Relaxed point defects in SrGa2S4 (Fddd)

Each is one defect in a periodic cell, named by the atoms that it adds and removes. Nearby atoms may have rearranged, and its site needn't be the most stable one. Unless it was free, the lattice is the bulk crystal's, which may come from another functional.

S in place of one Sr atom (Ga16S33Sr7, charge +1, atomic moments summing to 0.7 μB), loosely relaxed in r2SCAN+rVV10:
56
Lattice="10.2441 0 -6.1013 10.2441 0 6.1013 0 -10.4119 -6.1013" pbc="T T T"
S 8.336 -10.411 -9.198
S 10.258 -6.89 -9.215
Sr 7.635 -7.823 -7.668
Ga 15.135 -10.371 -7.641
Ga 10.592 -5.332 -7.601
Ga 11.523 -10.318 -7.134
S 17.011 -10.348 -6.3
S 8.714 -5.211 -6.324
S 10.254 -8.686 -6.152
S 12.26 -5.228 -6.173
S 13.5 -10.336 -6.109
S 5.164 -6.901 -6.114
S 15.427 -6.942 -6.112
S 10.206 -1.739 -6.081
Ga 9.069 -10.317 -5.094
Ga 16.515 -5.208 -5.076
Sr 2.649 -7.774 -4.622
Sr 12.87 -7.772 -4.601
Ga 5.315 -5.125 -4.626
Sr 12.836 -2.673 -4.555
Ga 10.016 -0.003 -4.57
Ga 9.169 -5.205 -4.105
S 3.505 -5.174 -3.239
S 7.069 -5.212 -3.188
S 5.183 -1.823 -3.178
S 11.889 -0.023 -3.232
S 5.163 -8.702 -3.105
S 10.291 -6.937 -3.07
S 15.319 -8.786 -3.034
S 13.485 -5.246 -3.018
S 10.269 -3.488 -3.043
S 15.344 -1.711 -3.024
S 17.027 -5.214 -2.902
Ga 11.411 -5.217 -2.02
Ga 4.243 -0.204 -1.969
Sr 7.696 -7.742 -1.571
Sr 7.62 -2.667 -1.628
Ga 15.162 -5.176 -1.519
Sr 17.826 -2.599 -1.446
Ga 4.101 -5.237 -1.109
S 15.337 -3.462 -0.052
S 10.273 -8.704 -0.004
S 8.343 -5.163 0.002
S 5.154 -3.502 -0.009
S 7.042 -0.058 0.009
S 11.94 -5.138 0.148
S 10.337 -1.7 0.118
S 3.528 -0.077 0.137
Ga 10.084 -5.279 1.374
Ga 5.376 -0.04 1.543
S 11.551 -2.043 2.016
Ga 16.503 -0.049 1.978
S 10.175 -3.492 3.003
S 12.173 -0.238 3.18
S 8.618 -0.006 3.194
Ga 10.389 -0.03 4.639

S in place of one Sr atom (Ga16S33Sr7, charge -1, atomic moments summing to 0.7 μB), relaxed in r2SCAN+rVV10:
56
Lattice="10.2441 0 -6.1013 10.2441 0 6.1013 0 -10.4119 -6.1013" pbc="T T T"
S 10.227 -6.9 -9.146
Ga 3.982 -10.343 -8.17
Sr 7.607 -7.796 -7.689
Ga 10.474 -5.169 -7.647
S 16.983 -10.404 -6.254
S 8.64 -5.26 -6.251
S 10.334 -8.781 -6.22
S 12.157 -5.017 -6.186
S 5.103 -6.908 -6.09
S 15.332 -6.922 -6.09
S 10.261 -1.747 -6.081
S 7.163 -10.34 -6.003
S 3.573 -10.405 -5.942
S 12.049 -7.793 -5.763
Ga 16.426 -5.224 -5.049
Ga 5.414 -10.372 -4.571
Sr 2.563 -7.803 -4.559
Ga 5.345 -5.191 -4.592
Ga 9.993 -0.039 -4.581
Sr 12.847 -2.627 -4.524
Ga 16.472 -10.376 -4.059
Ga 9.109 -5.229 -4.038
S 11.879 -0.045 -3.251
S 3.503 -5.204 -3.209
S 15.38 -8.661 -3.066
S 7.009 -5.152 -3.101
S 15.436 -1.698 -3.075
S 8.334 -0.018 -3.083
S 5.125 -8.694 -3.032
S 10.136 -6.949 -2.988
S 13.41 -5.227 -3.025
S 10.232 -3.495 -3.04
S 5.132 -1.7 -3.042
S 16.93 -5.189 -2.858
S 8.647 -10.406 -2.781
Ga 11.359 -5.273 -2.053
Sr 7.649 -7.737 -1.473
Ga 15.041 -5.199 -1.524
Sr 7.661 -2.596 -1.515
Sr 17.918 -2.625 -1.47
Ga 15.132 -0.02 -1.53
Ga 11.463 -0.213 -1.077
Ga 4.012 -5.217 -1.014
S 13.465 -0.172 -0.052
S 10.252 -8.721 0.047
S 5.122 -3.469 0.019
S 15.335 -3.489 -0.005
S 8.28 -5.173 0.082
S 10.228 -1.763 0.058
S 11.829 -5.199 0.166
Ga 9.199 -0.048 1.179
Ga 9.985 -5.199 1.527
Sr 12.815 -2.604 1.604
S 10.194 -3.476 3.042
S 12.153 -0.005 3.092
Ga 10.554 -0.02 4.628

S in place of one Sr atom (Ga16S33Sr7, charge -3, atomic moments summing to 0.6 μB), relaxed in r2SCAN+rVV10:
56
Lattice="10.2441 0 -6.1013 10.2441 0 6.1013 0 -10.4119 -6.1013" pbc="T T T"
Ga 9.957 -10.37 -10.637
S 9.734 -7.3 -9.584
S 11.767 -10.383 -9.203
S 11.768 -7.091 -7.859
Sr 7.673 -7.916 -7.552
Ga 15.075 -10.396 -7.533
Ga 10.787 -5.153 -7.457
Ga 11.32 -10.335 -6.97
S 12.436 -4.076 -6.446
S 16.941 -10.405 -6.186
S 8.833 -5.29 -6.25
S 5.149 -6.923 -6.071
S 15.315 -6.853 -6.095
S 10.158 -1.752 -5.954
S 10.091 -8.78 -5.892
Ga 16.518 -5.239 -5.042
Ga 5.463 -5.182 -4.619
Sr 2.508 -7.769 -4.421
Sr 12.858 -2.504 -4.222
Ga 16.423 -10.398 -3.992
Ga 9.244 -5.293 -4.04
S 3.697 -5.124 -3.242
S 7.136 -5.202 -3.142
S 5.124 -8.715 -2.997
S 10.258 -7.007 -2.967
S 13.444 -5.225 -2.996
S 10.289 -3.551 -2.973
S 5.108 -1.749 -2.993
S 8.279 -0.093 -3.05
S 15.341 -8.714 -2.942
S 15.42 -1.7 -2.936
S 16.995 -5.27 -2.836
Ga 11.413 -5.325 -1.979
Ga 3.943 -0.015 -1.972
Sr 7.678 -7.796 -1.464
Ga 15.107 -5.243 -1.533
Sr 7.71 -2.634 -1.498
Sr 17.968 -2.694 -1.446
Ga 4.101 -5.058 -0.994
S 10.277 -8.795 -0.06
S 8.319 -5.208 -0.005
S 15.399 -3.497 -0.037
S 13.41 -0.056 0.032
S 10.233 -1.78 0.065
S 6.998 -0.098 0.117
S 11.857 -5.253 0.23
S 5.316 -3.401 0.151
S 3.477 -0.004 0.257
Ga 9.064 -0.117 1.135
Ga 9.936 -5.37 1.522
Sr 12.785 -2.632 1.613
Ga 5.336 -0.023 1.597
S 10.19 -3.708 3.039
S 12.141 -0.14 3.145
S 8.585 -0.133 3.328
Ga 10.497 -0.156 4.63

S in place of one Ga atom (Ga15S33Sr8, charge +3), loosely relaxed in r2SCAN+rVV10:
56
Lattice="10.2441 0 -6.1013 10.2441 0 6.1013 0 -10.4119 -6.1013" pbc="T T T"
S 10.036 -10.409 -10.715
S 10.26 -6.919 -9.134
Ga 15.128 -10.406 -7.768
Sr 7.686 -7.727 -7.555
Ga 10.518 -5.228 -7.589
Ga 11.237 -10.406 -7.067
S 16.961 -10.398 -6.365
S 13.386 -10.386 -6.341
S 8.68 -5.193 -6.214
S 10.213 -8.664 -6.076
S 15.347 -6.952 -6.102
S 5.158 -6.903 -6.065
S 12.2 -5.223 -6.13
S 10.232 -1.587 -5.97
Ga 9.088 -10.408 -5.063
Ga 16.471 -5.244 -5.051
Sr 12.806 -7.779 -4.574
Sr 2.664 -7.671 -4.556
Ga 5.389 -5.156 -4.587
Sr 12.921 -2.771 -4.548
Ga 16.245 -10.4 -4.286
Ga 9.145 -5.246 -4.018
S 8.468 -0.012 -3.376
S 11.685 -0.004 -3.326
S 5.141 -8.7 -3.156
S 3.545 -5.137 -3.21
S 15.432 -8.701 -3.052
S 7.058 -5.172 -3.092
S 10.274 -3.499 -3.052
S 5.21 -1.707 -3.074
S 15.377 -1.718 -3.13
S 12.229 -10.395 -3.006
S 8.605 -10.395 -2.856
S 10.255 -6.976 -2.879
S 13.431 -5.274 -2.95
S 16.955 -5.242 -2.865
Ga 11.376 -5.196 -1.95
Ga 4.081 -0.007 -1.986
Ga 10.493 -10.398 -1.653
Sr 7.552 -7.709 -1.58
Sr 17.831 -2.682 -1.588
Ga 15.114 -5.212 -1.486
Sr 7.709 -2.722 -1.454
Ga 4.03 -5.21 -1.031
S 5.155 -3.501 0.011
S 15.35 -3.466 -0.016
S 10.218 -1.735 0.043
S 7.077 -0.02 -0.049
S 10.208 -8.797 0.135
S 8.325 -5.244 0.11
S 11.834 -5.168 0.237
S 3.483 -0.021 0.158
Ga 5.378 -0.011 1.437
Sr 12.823 -2.588 1.519
Ga 9.984 -5.171 1.608
S 10.273 -3.456 3.172

S in place of one Ga atom (Ga15S33Sr8, charge +1), loosely relaxed in r2SCAN+rVV10:
56
Lattice="10.2441 0 -6.1013 10.2441 0 6.1013 0 -10.4119 -6.1013" pbc="T T T"
Ga 9.976 -10.363 -10.737
S 11.962 -10.175 -9.393
S 10.252 -6.941 -9.172
Ga 15.127 -10.402 -7.77
Sr 7.67 -7.816 -7.689
Ga 10.512 -5.275 -7.605
S 16.84 -10.387 -6.26
S 10.428 -8.946 -6.294
S 8.653 -5.295 -6.253
S 7.073 -10.35 -6.079
S 5.172 -6.879 -6.078
S 15.357 -6.947 -6.105
S 12.194 -5.272 -6.129
S 10.279 -1.675 -6.105
S 3.489 -10.396 -5.9
Ga 16.466 -5.221 -5.047
Sr 2.598 -7.651 -4.675
Ga 5.386 -10.379 -4.609
Ga 5.397 -5.148 -4.579
Sr 12.82 -2.675 -4.609
Sr 12.851 -7.762 -4.52
Ga 9.137 -5.184 -4.072
S 3.539 -5.163 -3.215
S 5.13 -8.661 -3.099
S 10.255 -6.92 -3.063
S 7.067 -5.155 -3.087
S 10.258 -3.448 -3.058
S 15.389 -1.712 -3.11
S 8.346 -0.031 -3.109
S 12.181 -10.37 -3.02
S 15.363 -8.689 -3.015
S 13.44 -5.206 -2.967
S 5.112 -1.72 -3.027
S 8.629 -10.325 -2.862
S 16.966 -5.201 -2.863
Ga 11.349 -5.179 -2.016
Ga 3.988 -0.002 -1.998
Ga 10.497 -10.373 -1.533
Sr 7.669 -7.748 -1.527
Ga 15.124 -5.175 -1.487
Sr 7.706 -2.632 -1.45
Sr 17.941 -2.606 -1.509
S 11.373 -0.098 -1.247
Ga 4.019 -5.216 -1.028
S 13.248 -0.048 -0.282
S 10.246 -8.658 -0.012
S 5.121 -3.495 0.022
S 15.349 -3.446 0.001
S 8.297 -5.247 0.086
S 11.807 -5.142 0.176
S 10.043 -2.04 0.348
Ga 9.096 -0.214 1.065
Ga 9.967 -5.166 1.579
Sr 12.742 -2.609 1.591
Ga 16.47 -0.01 2.062
S 10.267 -3.532 3.17

S in place of one Ga atom (Ga15S33Sr8, charge +2, atomic moments summing to 0.7 μB), loosely relaxed in r2SCAN+rVV10:
56
Lattice="10.2441 0 -6.1013 10.2441 0 6.1013 0 -10.4119 -6.1013" pbc="T T T"
Ga 9.898 -10.396 -10.753
S 11.897 -10.22 -9.309
S 10.266 -6.922 -9.163
Ga 3.973 -10.407 -8.073
Ga 15.145 -10.402 -7.767
Sr 7.652 -7.792 -7.693
Ga 10.508 -5.229 -7.645
S 10.437 -8.963 -6.289
S 8.667 -5.228 -6.284
S 16.837 -10.379 -6.238
S 12.184 -5.217 -6.177
S 7.092 -10.371 -6.077
S 15.342 -6.951 -6.111
S 5.174 -6.886 -6.093
S 10.277 -1.688 -6.108
S 3.486 -10.404 -5.869
Ga 16.462 -5.235 -5.052
Sr 2.621 -7.671 -4.667
Ga 5.395 -10.398 -4.6
Ga 5.403 -5.155 -4.602
Sr 12.825 -2.682 -4.604
Sr 12.858 -7.739 -4.513
Ga 9.146 -5.144 -4.088
S 3.552 -5.189 -3.225
S 5.142 -8.669 -3.101
S 10.247 -6.909 -3.106
S 7.073 -5.15 -3.119
S 15.388 -1.72 -3.097
S 8.325 -0.031 -3.083
S 12.181 -10.378 -3.013
S 15.347 -8.686 -2.995
S 13.449 -5.201 -2.993
S 10.265 -3.43 -3.015
S 5.111 -1.715 -2.991
S 16.975 -5.198 -2.876
S 8.63 -10.32 -2.827
Ga 11.365 -5.196 -2.038
Ga 10.517 -10.369 -1.513
Sr 7.661 -7.733 -1.541
Ga 15.129 -5.186 -1.509
Sr 7.657 -2.659 -1.472
Sr 17.912 -2.596 -1.502
S 11.41 -0.099 -1.212
Ga 4.031 -5.211 -1.04
S 13.266 -0.052 -0.253
S 10.252 -8.668 0.023
S 8.285 -5.255 0.045
S 5.127 -3.498 0.024
S 15.347 -3.453 -0.018
S 11.828 -5.164 0.154
S 10.077 -2.053 0.506
Ga 9.084 -0.134 1.109
Ga 9.969 -5.246 1.502
Sr 12.852 -2.643 1.624
Ga 16.449 -0.003 2.081
S 10.186 -3.49 2.985

Sr in place of one S atom (Ga16S31Sr9, charge +2), relaxed in r2SCAN+rVV10:
56
Lattice="10.2441 0 -6.1013 10.2441 0 6.1013 0 -10.4119 -6.1013" pbc="T T T"
S 10.343 -6.968 -9.218
Sr 12.779 -8.028 -7.721
Sr 7.716 -7.92 -7.688
Ga 10.489 -5.226 -7.657
S 10.297 -8.79 -6.258
S 8.659 -5.285 -6.304
S 12.227 -5.413 -6.214
S 15.336 -6.957 -6.106
S 5.251 -6.929 -6.148
S 13.701 -10.357 -6.004
S 10.327 -1.763 -6.018
Sr 2.645 -7.754 -5.17
Ga 16.509 -5.232 -5.07
Ga 5.408 -5.224 -4.611
Sr 12.833 -2.755 -4.598
Ga 10.083 -0.064 -4.47
Sr 12.773 -7.856 -4.202
Ga 9.129 -5.232 -4.114
S 3.527 -5.335 -3.253
S 5.068 -8.769 -3.068
S 7.064 -5.225 -3.114
S 10.254 -3.482 -3.13
S 5.054 -1.79 -3.116
S 15.315 -8.769 -2.958
S 10.226 -6.925 -2.998
S 13.453 -5.228 -2.973
S 15.388 -1.795 -3.012
S 8.394 -0.068 -3.014
S 17.015 -5.258 -2.901
Ga 11.34 -5.159 -2.044
Ga 10.571 -0.15 -1.863
Ga 4.013 -0.135 -1.932
Sr 7.672 -2.612 -1.578
Sr 7.69 -7.809 -1.523
Ga 15.181 -5.199 -1.535
Sr 17.978 -2.653 -1.499
Ga 15.316 -0.093 -1.51
Ga 4.103 -5.161 -1.082
S 10.243 -1.76 -0.15
S 17.121 -0.014 -0.099
S 8.324 -5.249 0.035
S 5.152 -3.489 0
S 15.376 -3.507 -0.004
S 10.257 -8.772 0.082
S 11.846 -5.13 0.13
S 7.097 -0.038 0.089
S 3.521 -0.131 0.261
Ga 9.229 -0.082 1.006
Ga 10.01 -5.203 1.506
Sr 12.76 -2.57 1.453
Ga 5.419 -0.109 1.552
Ga 15.614 -0.005 1.571
S 10.268 -3.524 3.05
S 12.175 -0.076 3.182
S 8.686 -0.024 3.212
Ga 10.484 -0.067 4.649

Sr in place of one S atom (Ga16S31Sr9, charge +4), relaxed in r2SCAN+rVV10:
56
Lattice="10.2441 0 -6.1013 10.2441 0 6.1013 0 -10.4119 -6.1013" pbc="T T T"
S 10.213 -6.905 -9.266
S 8.314 -10.409 -9.224
Ga 10.545 -5.198 -7.69
Ga 15.184 -10.408 -7.644
Sr 7.698 -7.86 -7.168
S 8.682 -5.172 -6.358
S 17.087 -10.311 -6.283
S 15.471 -6.881 -6.2
S 12.225 -5.25 -6.217
S 13.559 -10.365 -6.117
S 10.339 -8.716 -6.072
S 5.111 -6.892 -6.088
S 10.333 -1.809 -6.143
Ga 16.453 -5.07 -5.117
Ga 5.359 -5.106 -4.663
Sr 12.894 -7.768 -4.623
Sr 17.92 -7.83 -4.571
Sr 12.979 -2.679 -4.612
Sr 2.622 -7.784 -4.535
Ga 9.153 -5.062 -4.193
Ga 10.075 -0.986 -4.04
S 3.53 -5.17 -3.282
S 7.078 -4.978 -3.23
S 11.92 -0.058 -3.208
S 5.073 -8.726 -3.106
S 10.274 -6.759 -3.123
S 13.493 -5.214 -3.061
S 10.246 -3.317 -3.144
S 12.316 -10.35 -3.036
S 15.52 -8.794 -3.034
S 5.147 -1.859 -3.039
S 15.414 -1.729 -3.022
S 8.721 -10.394 -2.864
S 17.006 -5.322 -2.947
Sr 7.563 -7.618 -2.118
Ga 11.458 -5.144 -2.063
Ga 4.129 -0.096 -1.975
Ga 15.147 -5.224 -1.551
Sr 17.907 -2.641 -1.585
Sr 7.71 -2.589 -1.458
Ga 4.035 -5.161 -1.115
Ga 11.486 -0.014 -0.985
S 15.372 -3.454 -0.12
S 5.154 -3.418 -0.075
S 8.341 -5.314 0.007
S 10.318 -1.747 -0.013
S 11.89 -5.198 0.119
S 7.1 -0.075 0.118
S 3.524 -0.017 0.163
Ga 9.217 -0.044 1.02
Sr 12.88 -2.574 1.44
Ga 10.058 -5.1 1.469
Ga 5.366 -0.06 1.534
Ga 16.435 -0.231 1.96
S 10.31 -3.443 3.039
Ga 10.611 -0.554 4.25

Sr in place of one S atom (Ga16S31Sr9, charge -2), loosely relaxed in r2SCAN+rVV10:
56
Lattice="10.2441 0 -6.1013 10.2441 0 6.1013 0 -10.4119 -6.1013" pbc="T T T"
Ga 10.127 -10.35 -10.578
S 8.301 -10.342 -9.308
S 11.968 -10.388 -9.22
S 10.177 -6.943 -9.154
Ga 4.068 -10.299 -8.104
Sr 7.59 -7.906 -7.701
Ga 10.383 -5.254 -7.614
Ga 11.954 -10.036 -6.758
S 8.528 -5.204 -6.269
S 12.086 -5.157 -6.154
S 10.091 -8.441 -6.055
S 15.245 -6.968 -6.074
S 10.307 -1.663 -6.092
S 5.113 -6.871 -6.01
Ga 9.256 -10.318 -5.16
Sr 14.892 -9.829 -5.102
Ga 16.391 -5.205 -5.061
Sr 2.606 -7.911 -4.553
Ga 5.311 -5.14 -4.556
Sr 12.82 -2.54 -4.574
Ga 7.313 -1.695 -4.613
Sr 12.427 -7.576 -4.365
Ga 8.979 -5.094 -4.069
S 15.616 -1.963 -3.426
S 3.417 -5.262 -3.232
S 5.133 -8.832 -3.08
S 10.163 -3.392 -3.091
S 5.034 -1.625 -3.143
S 8.709 -10.396 -2.97
S 12.19 -10.39 -3.02
S 6.944 -5.175 -3.028
S 10.065 -6.781 -2.897
S 16.872 -5.258 -2.874
S 13.315 -5.059 -2.938
S 15.02 -8.318 -2.737
Ga 11.234 -5.054 -1.948
Ga 14.795 -0.537 -1.737
Sr 7.587 -7.917 -1.551
Sr 17.931 -2.617 -1.617
Ga 10.486 -10.38 -1.518
Ga 15.026 -5.256 -1.486
Sr 7.708 -2.492 -1.544
Ga 3.902 -5.248 -1.061
S 17.153 -0.152 -0.36
S 5.057 -3.557 -0.101
S 10.288 -8.67 0.01
S 15.224 -3.48 -0.02
S 10.469 -1.55 -0.029
S 7.124 -0.007 -0.009
S 8.228 -5.193 0.067
S 11.771 -5.186 0.215
S 3.563 -0.047 0.163
Ga 5.462 -0.032 1.487
Ga 9.912 -5.24 1.551
Sr 12.693 -2.643 1.643
S 10.184 -3.531 3.074

Sr in place of one S atom (Ga16S31Sr9, charge -4), loosely relaxed in r2SCAN+rVV10:
56
Lattice="10.2441 0 -6.1013 10.2441 0 6.1013 0 -10.4119 -6.1013" pbc="T T T"
Ga 10.213 -10.34 -10.539
S 8.391 -10.317 -9.264
S 10.198 -6.868 -9.123
Ga 4.029 -10.22 -8.122
Sr 7.596 -7.823 -7.709
Ga 10.312 -5.168 -7.584
S 13.862 -7.703 -6.957
Ga 12.026 -10.276 -6.659
S 8.465 -5.2 -6.218
S 10.217 -8.577 -6.126
S 11.922 -4.964 -6.074
S 10.349 -1.631 -6.067
S 5.074 -6.791 -5.974
Ga 9.257 -10.368 -5.164
Sr 15.087 -9.594 -5.113
Ga 16.481 -6.112 -5.048
Sr 12.951 -2.573 -4.627
Ga 7.362 -1.634 -4.556
Ga 5.263 -5.042 -4.539
Sr 12.394 -7.503 -4.393
Sr 2.714 -7.84 -4.224
Ga 8.97 -5.064 -4.031
S 15.643 -1.892 -3.456
S 5.453 -8.74 -3.324
S 3.364 -5.022 -3.237
S 5.044 -1.51 -3.154
S 10.153 -3.37 -3.059
S 12.051 -0.052 -3.055
S 8.728 -10.335 -2.956
S 12.158 -10.314 -3.009
S 6.917 -5.153 -3.015
S 10.064 -6.76 -2.883
S 13.315 -5.016 -2.912
S 16.922 -5.201 -2.84
S 14.971 -8.214 -2.688
Ga 11.239 -5.029 -1.905
Ga 14.929 -0.208 -1.842
Sr 17.909 -2.594 -1.624
Ga 10.495 -10.333 -1.475
Ga 15.093 -5.206 -1.505
Sr 7.669 -7.824 -1.442
Sr 7.65 -2.619 -1.438
Ga 3.679 -5.477 -1.029
S 17.294 -0.097 -0.342
S 7.172 -0.007 -0.129
S 15.231 -3.391 -0.037
S 10.392 -8.633 0.08
S 8.35 -5.152 0.064
S 5.075 -4.14 0.058
S 10.269 -1.747 0.052
S 11.869 -5.141 0.23
S 3.572 -0.007 0.159
Ga 5.538 -0.039 1.362
Ga 9.986 -5.167 1.53
Sr 12.697 -2.495 1.583
S 10.185 -3.466 3.094

Sr in place of one S atom (Ga16S31Sr9, charge +3, atomic moments summing to 0.5 μB), loosely relaxed in r2SCAN+rVV10:
56
Lattice="10.2441 0 -6.1013 10.2441 0 6.1013 0 -10.4119 -6.1013" pbc="T T T"
S 10.377 -7.002 -9.215
Sr 12.822 -7.984 -7.685
Sr 7.74 -7.889 -7.655
Ga 10.506 -5.24 -7.666
S 8.676 -5.293 -6.313
S 12.238 -5.395 -6.211
S 10.246 -1.778 -6.163
S 10.322 -8.77 -6.13
S 15.342 -6.959 -6.107
S 5.234 -6.941 -6.133
S 13.784 -10.378 -6
Sr 2.587 -7.738 -5.187
Ga 16.513 -5.241 -5.059
Ga 9.278 -0.082 -5.035
Ga 5.419 -5.232 -4.609
Sr 12.803 -2.767 -4.639
Sr 12.828 -7.804 -4.172
Ga 9.147 -5.206 -4.127
S 3.545 -5.344 -3.244
S 7.082 -5.198 -3.125
S 10.261 -3.448 -3.131
S 5.093 -1.79 -3.059
S 5.105 -8.777 -3.047
S 10.246 -6.9 -3.028
S 13.467 -5.182 -2.969
S 15.422 -1.794 -3.019
S 15.352 -8.776 -2.91
S 17.01 -5.297 -2.893
S 8.689 -0.07 -2.915
Ga 11.346 -5.137 -2.06
Ga 4.023 -0.134 -1.889
Sr 7.689 -7.746 -1.584
Sr 17.979 -2.724 -1.58
Ga 10.632 -0.17 -1.554
Ga 15.18 -5.204 -1.516
Sr 7.688 -2.649 -1.546
Ga 15.345 -0.106 -1.532
Ga 4.121 -5.144 -1.075
S 10.182 -8.754 -0.059
S 8.325 -5.26 0.045
S 5.166 -3.484 0.025
S 15.406 -3.508 0.005
S 10.209 -1.806 0.011
S 17.196 -0.008 0.027
S 11.846 -5.125 0.115
S 7.08 -0.025 0.052
S 3.489 -0.119 0.293
Ga 9.16 -0.069 1.053
Ga 10.023 -5.23 1.501
Sr 12.812 -2.62 1.488
Ga 5.419 -0.098 1.539
Ga 15.611 -0.011 1.638
S 10.286 -3.553 3.033
S 12.227 -0.072 3.128
S 8.628 -0.017 3.224
Ga 10.504 -0.063 4.518

Sr in place of one S atom (Ga16S31Sr9, charge +1, atomic moments summing to 0.6 μB), relaxed in r2SCAN+rVV10:
56
Lattice="10.2441 0 -6.1013 10.2441 0 6.1013 0 -10.4119 -6.1013" pbc="T T T"
S 10.325 -6.962 -9.229
Sr 12.689 -8.099 -7.714
Sr 7.766 -7.974 -7.692
Ga 10.477 -5.222 -7.661
S 8.641 -5.282 -6.313
S 5.221 -6.948 -6.154
S 12.211 -5.423 -6.217
S 10.268 -8.709 -6.062
S 15.323 -6.965 -6.108
S 10.31 -1.797 -6.127
S 13.703 -10.373 -5.988
Sr 2.574 -7.795 -5.165
Ga 16.492 -5.232 -5.078
Ga 5.396 -5.246 -4.615
Sr 12.782 -2.707 -4.631
Ga 10.382 -0.038 -4.476
Sr 12.75 -7.855 -4.2
Ga 9.124 -5.217 -4.125
S 3.516 -5.346 -3.257
S 5.037 -8.773 -3.062
S 7.057 -5.209 -3.121
S 10.252 -3.464 -3.133
S 5.082 -1.784 -3.121
S 15.336 -8.766 -2.967
S 10.212 -6.896 -2.994
S 13.445 -5.208 -2.985
S 15.368 -1.793 -3.021
S 8.622 -0.066 -2.998
S 17.005 -5.274 -2.906
Ga 11.333 -5.144 -2.046
Ga 4.017 -0.129 -1.954
Ga 10.748 -0.184 -1.707
Sr 7.709 -2.551 -1.592
Sr 7.688 -7.815 -1.527
Ga 15.17 -5.213 -1.54
Sr 17.978 -2.644 -1.5
Ga 15.304 -0.099 -1.506
Ga 4.08 -5.18 -1.084
S 17.123 -0.018 -0.106
S 10.231 -8.728 -0.043
S 8.307 -5.241 0.024
S 5.135 -3.495 -0.015
S 15.368 -3.522 -0.007
S 10.192 -1.81 0.006
S 11.845 -5.127 0.128
S 7.074 -0.029 0.078
S 3.522 -0.127 0.231
Ga 9.199 -0.064 1.03
Ga 9.999 -5.194 1.49
Sr 12.757 -2.571 1.47
Ga 5.403 -0.101 1.548
Ga 15.625 -0.001 1.563
S 10.255 -3.531 3.042
S 12.179 -0.077 3.157
S 8.636 -0.023 3.219
Ga 10.461 -0.068 4.616

Sr in place of one S atom (Ga16S31Sr9, charge -1, atomic moments summing to 0.6 μB), loosely relaxed in r2SCAN+rVV10:
56
Lattice="10.2441 0 -6.1013 10.2441 0 6.1013 0 -10.4119 -6.1013" pbc="T T T"
Ga 10.079 -10.353 -10.62
S 8.241 -10.335 -9.372
S 11.94 -10.395 -9.271
S 10.182 -6.955 -9.155
Ga 4.072 -10.308 -8.07
Sr 7.616 -7.905 -7.697
Ga 10.395 -5.265 -7.614
Ga 11.947 -10.279 -6.901
S 8.539 -5.253 -6.268
S 7.174 -10.41 -6.093
S 10.341 -8.59 -6.14
S 15.231 -6.988 -6.061
S 12.082 -5.164 -6.136
S 10.274 -1.657 -6.126
S 5.119 -6.839 -5.995
Ga 9.324 -10.355 -5.158
Sr 14.908 -9.838 -4.982
Ga 16.39 -5.227 -5.046
Sr 2.582 -7.875 -4.596
Sr 12.78 -2.555 -4.599
Ga 7.273 -1.73 -4.638
Ga 5.299 -5.109 -4.542
Sr 12.481 -7.529 -4.288
Ga 8.976 -5.093 -4.071
S 15.488 -1.873 -3.321
S 3.42 -5.267 -3.203
S 5.155 -8.764 -3.141
S 10.147 -3.385 -3.096
S 5.052 -1.643 -3.1
S 8.723 -10.382 -2.991
S 12.218 -10.383 -3.041
S 6.942 -5.153 -3.026
S 10.067 -6.783 -2.915
S 16.862 -5.254 -2.861
S 13.312 -5.023 -2.918
S 15.031 -8.311 -2.665
Ga 11.222 -5.044 -1.947
Ga 14.877 -0.265 -1.768
Sr 17.912 -2.634 -1.629
Ga 10.496 -10.373 -1.545
Sr 7.601 -7.876 -1.547
Ga 15.021 -5.227 -1.466
Sr 7.686 -2.503 -1.535
Ga 3.899 -5.244 -1.031
S 17.044 -0.143 -0.43
S 5.06 -3.557 -0.054
S 10.272 -8.67 -0.015
S 15.204 -3.443 -0.008
S 10.472 -1.64 -0.035
S 8.22 -5.203 0.075
S 11.762 -5.187 0.214
S 3.555 -0.052 0.18
Ga 5.468 -0.023 1.461
Ga 9.907 -5.25 1.555
Sr 12.698 -2.675 1.697
S 10.171 -3.541 3.082

Sr in place of one S atom (Ga16S31Sr9, charge -3, atomic moments summing to 0.6 μB), loosely relaxed in r2SCAN+rVV10:
56
Lattice="10.2441 0 -6.1013 10.2441 0 6.1013 0 -10.4119 -6.1013" pbc="T T T"
Ga 10.06 -10.263 -10.646
S 8.191 -10.17 -9.42
S 11.895 -10.4 -9.305
S 10.197 -6.877 -9.149
Ga 3.937 -10.287 -8.131
Sr 7.633 -7.785 -7.557
Ga 10.377 -5.189 -7.603
Ga 14.041 -5.521 -7.056
Ga 11.968 -10.366 -6.912
S 14.239 -7.713 -6.633
S 10.309 -8.633 -6.177
S 8.526 -5.163 -6.228
S 11.984 -5.079 -6.079
S 10.203 -1.608 -6.102
S 5.151 -6.787 -5.914
Ga 9.279 -10.384 -5.196
Ga 16.664 -5.997 -5.053
Sr 15.894 -9.144 -4.664
Ga 7.281 -1.736 -4.661
Sr 12.842 -2.619 -4.628
Sr 2.636 -7.842 -4.508
Ga 5.279 -5.049 -4.483
Sr 12.446 -7.594 -4.337
Ga 9.023 -5.045 -4.046
S 15.414 -1.873 -3.283
S 5.221 -8.808 -3.244
S 3.4 -5.133 -3.171
S 5.06 -1.458 -3.201
S 8.671 -10.333 -3.023
S 6.969 -5.115 -3.009
S 10.179 -3.35 -3.05
S 10.073 -6.755 -2.907
S 13.338 -5.034 -2.905
S 16.948 -5.231 -2.786
S 14.725 -8.173 -2.418
Ga 11.258 -5.037 -1.91
Sr 17.905 -2.646 -1.781
Sr 7.582 -7.78 -1.568
Ga 14.827 -0.136 -1.64
Ga 10.43 -10.355 -1.549
Ga 15.098 -5.213 -1.472
Sr 7.609 -2.579 -1.464
S 17.046 -0.234 -0.546
S 10.274 -8.607 -0.051
S 8.44 -5.044 0.026
S 15.257 -3.415 0.003
S 10.339 -1.725 -0.016
S 7.131 -0.02 -0.047
S 5.156 -4.105 0.097
S 3.513 -0.128 0.148
S 11.918 -5.158 0.225
Ga 5.437 -0.105 1.43
Ga 10.034 -5.156 1.53
Sr 12.778 -2.537 1.578
S 12.107 0.001 3.042
S 10.263 -3.465 3.091
